Relaxed structures from a DFT study of these cases:
- the reaction Zn* + Cl* + CH3OH(g) → Zn(OCH3)* + HCl(g) at a top Zn atom (originally bonded to 4 Cl) on δ-ZnCl2(100)
- the reaction Zn(OCH3)* + Cl* → Zn vacancy + ZnCl(OCH3)(g) at a top Zn atom (originally bonded to 4 Cl) on δ-ZnCl2(100)
- the reaction Zn* + 2 Cl* → Zn vacancy + ZnCl2(g) at a top Zn atom (originally bonded to 4 Cl) on δ-ZnCl2(100)
- the reaction Zn* + 2 Cl* + CH3OH(g) → Zn vacancy + ZnCl(OCH3)(g) + HCl(g) at a top Zn atom (originally bonded to 4 Cl) on δ-ZnCl2(100)
- the vacancy left by removing a top Zn atom (originally bonded to 4 Cl) and 2 Cl on δ-ZnCl2(100)
- the etch reaction ZnCl2(s) + CH3OH(g) → ZnCl(OCH3)(g) + HCl(g) of bulk ZnCl2 (Pna21)
- a top Zn atom (originally bonded to 4 Cl) carrying 1 OCH3 (the surface has 1 Cl fewer) on δ-ZnCl2(100)

They can include metastable forms and reference structures, such as a clean host or a free molecule. Learned potentials proposed many of the starting structures, and made any amorphous part.

A slab (1 C, 47 Cl, 3 H, 1 O and 24 Zn atoms), relaxed in r2SCAN+rVV10 with the first 25 atoms held:
76
Lattice="14.2558 0 0 6.3256 12.7756 0 0 0 30" pbc="T T F"
Cl 6.195 4.799 6
Cl 2.006 2.344 6.452
Cl 12.91 4.214 7.251
Cl 17.442 6.959 7.283
Cl 15.6 10.086 7.442
Zn 5.166 5.854 7.519
Cl 10.482 6.869 7.508
Cl 8.412 10.094 7.647
Cl 7.174 0.684 7.755
Zn 14.795 3.113 7.762
Cl 14.066 0.387 8.644
Zn 17.054 8.763 8.643
Zn 15.07 12.024 8.582
Zn 12.102 5.801 8.713
Zn 9.831 8.683 8.748
Cl 10.554 0.621 8.873
Cl 4.771 3.65 9.021
Cl 8.427 3.988 9.052
Cl 6.236 7.026 9.148
Cl 18.858 10.069 9.106
Zn 7.963 11.846 9.054
Zn 6.776 2.445 9.185
Cl 13.71 7.322 9.242
Cl 11.514 10.148 9.256
Cl 3.399 0.429 9.473
Zn 18.572 12.204 9.761
Cl 15.348 3.521 9.916
Zn 3.105 2.538 10.235
Zn 7.906 5.891 10.196
Zn 13.262 9.264 10.382
Cl 11.466 4.583 10.536
Cl 14.69 11.074 10.592
Cl 9.338 7.594 10.7
Cl 16.602 7.747 10.659
Cl 7.463 10.641 10.918
Cl 6.304 1.29 11.107
Cl 18.729 12.613 11.994
Cl 7.193 5.055 12.197
Cl 5.514 8.371 12.307
Cl 3.589 3.043 12.412
Cl 14.552 5.671 12.368
Cl 10.758 11.547 12.353
Cl 9.331 1.871 12.536
Zn 12.375 5.088 12.554
Cl 13.427 9.021 12.644
Zn 17.528 8.238 12.668
Zn 8.549 11.306 12.786
Zn 7.169 1.485 13.201
Cl 1.146 0.436 13.369
Cl 16.535 10.088 13.537
Cl 11.024 6.564 13.638
Cl 12.642 3.163 13.729
Zn 18.209 11.551 13.958
Cl 8.621 9.486 14.149
Zn 2.701 1.899 14.171
Cl 17.477 6.574 14.23
Zn 10.614 2.356 14.315
Zn 6.525 8.625 14.304
O 13.32 12.657 14.255
Zn 7.62 4.817 14.43
Zn 15.453 5.552 14.444
Zn 11.645 11.745 14.409
Zn 12.535 8.038 14.48
Cl 6.276 2.995 14.699
Cl 5.42 10.392 15.283
Cl 11.215 0.434 15.408
Cl 15.9 3.533 15.412
Cl 3.938 0.518 15.511
H 8.423 0.73 15.515
Cl 9.521 4.023 15.458
Cl 6.853 6.693 15.496
C 14.007 12.705 15.514
Cl 14.044 6.851 15.727
Cl 11.811 9.839 15.682
H 14.524 11.757 15.684
H 6.986 0.12 16.338

A slab (1 C, 47 Cl, 3 H, 1 O and 24 Zn atoms), relaxed in r2SCAN+rVV10 with the first 25 atoms held:
76
Lattice="14.2558 0 0 6.3256 12.7756 0 0 0 30" pbc="T T F"
Cl 6.195 4.799 6
Cl 2.006 2.344 6.452
Cl 12.91 4.214 7.251
Cl 17.442 6.959 7.283
Cl 15.6 10.086 7.442
Zn 5.166 5.854 7.519
Cl 10.482 6.869 7.508
Cl 8.412 10.094 7.647
Cl 7.174 0.684 7.755
Zn 14.795 3.113 7.762
Cl 14.066 0.387 8.644
Zn 17.054 8.763 8.643
Zn 15.07 12.024 8.582
Zn 12.102 5.801 8.713
Zn 9.831 8.683 8.748
Cl 10.554 0.621 8.873
Cl 4.771 3.65 9.021
Cl 8.427 3.988 9.052
Cl 6.236 7.026 9.148
Cl 18.858 10.069 9.106
Zn 7.963 11.846 9.054
Zn 6.776 2.445 9.185
Cl 13.71 7.322 9.242
Cl 11.514 10.148 9.256
Cl 3.399 0.429 9.473
Zn 18.576 12.205 9.763
Cl 15.347 3.518 9.913
Zn 3.106 2.538 10.233
Zn 7.91 5.892 10.2
Zn 13.251 9.259 10.37
Cl 11.458 4.615 10.557
Cl 16.645 7.683 10.64
Cl 14.707 11.044 10.584
Cl 9.335 7.605 10.702
Cl 7.462 10.662 10.93
Cl 6.321 1.329 11.124
Cl 18.676 12.658 11.991
Cl 7.251 5.066 12.227
Cl 5.62 8.31 12.31
Cl 3.564 3.037 12.419
Cl 14.552 5.613 12.372
Cl 10.771 11.617 12.43
Cl 9.278 1.983 12.577
Zn 12.357 5.112 12.588
Zn 17.642 8.118 12.62
Cl 13.478 8.876 12.597
Zn 8.565 11.331 12.788
H 14.324 11.362 13.248
Zn 7.104 1.652 13.263
Cl 1.115 0.439 13.378
Cl 16.695 9.97 13.522
Cl 11.014 6.583 13.697
Cl 12.598 3.189 13.777
Zn 18.253 11.561 13.959
Cl 8.666 9.499 14.139
Zn 2.611 1.956 14.182
Cl 3.272 6.476 14.194
C 14.349 11.904 14.191
O 6.919 0.035 14.291
Zn 6.57 8.657 14.323
H 15.283 12.46 14.255
Zn 10.572 2.381 14.371
Zn 15.439 5.598 14.45
Zn 7.612 4.876 14.483
Zn 12.502 8.11 14.494
Zn 11.568 11.935 14.545
Cl 6.175 3.121 14.737
H 14.322 11.191 15.018
Cl 5.503 10.456 15.276
Cl 11.194 0.43 15.411
Cl 15.82 3.569 15.436
Cl 9.478 4.036 15.531
Cl 3.847 0.639 15.599
Cl 6.87 6.752 15.554
Cl 14.078 6.958 15.712
Cl 11.8 9.924 15.675

A slab (1 C, 47 Cl, 3 H, 1 O and 24 Zn atoms), relaxed in r2SCAN+rVV10 with the first 25 atoms held:
76
Lattice="14.2558 0 0 6.3256 12.7756 0 0 0 30" pbc="T T F"
Cl 6.195 4.799 6
Cl 2.006 2.344 6.452
Cl 12.91 4.214 7.251
Cl 17.442 6.959 7.283
Cl 15.6 10.086 7.442
Zn 5.166 5.854 7.519
Cl 10.482 6.869 7.508
Cl 8.412 10.094 7.647
Cl 7.174 0.684 7.755
Zn 14.795 3.113 7.762
Cl 14.066 0.387 8.644
Zn 17.054 8.763 8.643
Zn 15.07 12.024 8.582
Zn 12.102 5.801 8.713
Zn 9.831 8.683 8.748
Cl 10.554 0.621 8.873
Cl 4.771 3.65 9.021
Cl 8.427 3.988 9.052
Cl 6.236 7.026 9.148
Cl 18.858 10.069 9.106
Zn 7.963 11.846 9.054
Zn 6.776 2.445 9.185
Cl 13.71 7.322 9.242
Cl 11.514 10.148 9.256
Cl 3.399 0.429 9.473
Zn 18.574 12.206 9.778
Cl 15.361 3.532 9.907
Zn 7.901 5.89 10.2
Zn 3.111 2.539 10.26
Zn 13.273 9.252 10.38
Cl 11.473 4.619 10.564
Cl 16.589 7.73 10.639
Cl 14.655 11.091 10.594
Cl 9.311 7.617 10.699
Cl 6.238 1.314 11.109
Cl 7.586 10.836 11.072
H 10.514 11.475 11.143
Cl 18.716 12.672 12
C 10.937 11.171 12.092
H 12.011 11.372 12.071
Cl 7.077 5.149 12.192
H 10.776 10.093 12.231
Cl 5.48 8.5 12.278
Cl 9.294 2.17 12.418
Cl 14.557 5.585 12.401
Cl 3.483 2.977 12.479
Zn 12.354 5.126 12.608
Zn 17.504 8.294 12.634
Cl 13.512 8.868 12.616
Zn 7.187 1.683 13.145
Zn 8.427 11.54 13.095
O 10.314 11.922 13.136
Cl 16.464 10.128 13.458
Cl 10.994 6.633 13.639
Cl 0.928 0.551 13.793
Cl 12.548 3.227 13.851
Zn 18.07 11.635 13.948
Cl 17.453 6.657 14.219
Cl 8.502 9.539 14.222
Cl 13.534 12.461 14.245
Zn 10.476 2.464 14.322
Zn 6.399 8.721 14.322
Zn 2.591 2.005 14.352
Zn 7.517 4.932 14.431
Zn 15.412 5.682 14.492
Zn 12.467 8.15 14.501
Cl 6.212 3.057 14.665
Zn 11.363 11.954 14.738
Cl 10.833 0.456 15.332
Cl 5.269 10.482 15.294
Cl 15.871 3.712 15.547
Cl 9.408 4.151 15.46
Cl 6.684 6.765 15.499
Cl 14.001 6.984 15.747
Cl 11.639 9.866 15.729
Cl 3.874 0.81 15.846

A molecule (1 C, 1 Cl, 3 H, 1 O and 1 Zn atoms), relaxed in r2SCAN+rVV10:
7
pbc="F F F"
Zn -0.166 -0.76 -1.51
Cl 0.258 -1.216 -3.467
O -0.645 -0.474 0.146
C 0.014 0.43 1.016
H -0.501 0.395 1.979
H -0.023 1.463 0.652
H 1.062 0.161 1.184
